Relaxed structures: Ag3In with Fe on 3 of 15 Ag sites

The cell and atoms relaxed within their starting symmetry. The learned potential PET-MAD chose the sites of any additives.

The crystal (Ag12Fe3In5), relaxed in r2SCAN:
{"group": "Cm", "cell": {"a": 16.67, "b": 5.965, "c": 7.225, "beta": 100.83}, "sites": [["Ag", "2a", 0.0975, 0, 0.4181], ["Ag", "2a", 0.198, 0.5, 0.7976], ["Ag", "2a", 0.3123, 0, 0.1792], ["Ag", "2a", 0.4934, 0, 0.0369], ["Ag", "4b", 0.0445, 0.2482, 0.7223], ["Ag", "4b", 0.1522, 0.2505, 0.1093], ["Ag", "4b", 0.2505, 0.2547, 0.489], ["Ag", "4b", 0.3532, 0.2566, 0.8676], ["Fe", "2a", 0.4061, 0.5, 0.568], ["Fe", "4b", 0.448, 0.2855, 0.3159], ["In", "2a", 0.0899, 0.5, 0.4123], ["In", "2a", 0.2007, 0, 0.7983], ["In", "2a", 0.3046, 0.5, 0.1863], ["In", "2a", 0.4011, 0, 0.572], ["In", "2a", 0.4998, 0.5, 0.0229]]}
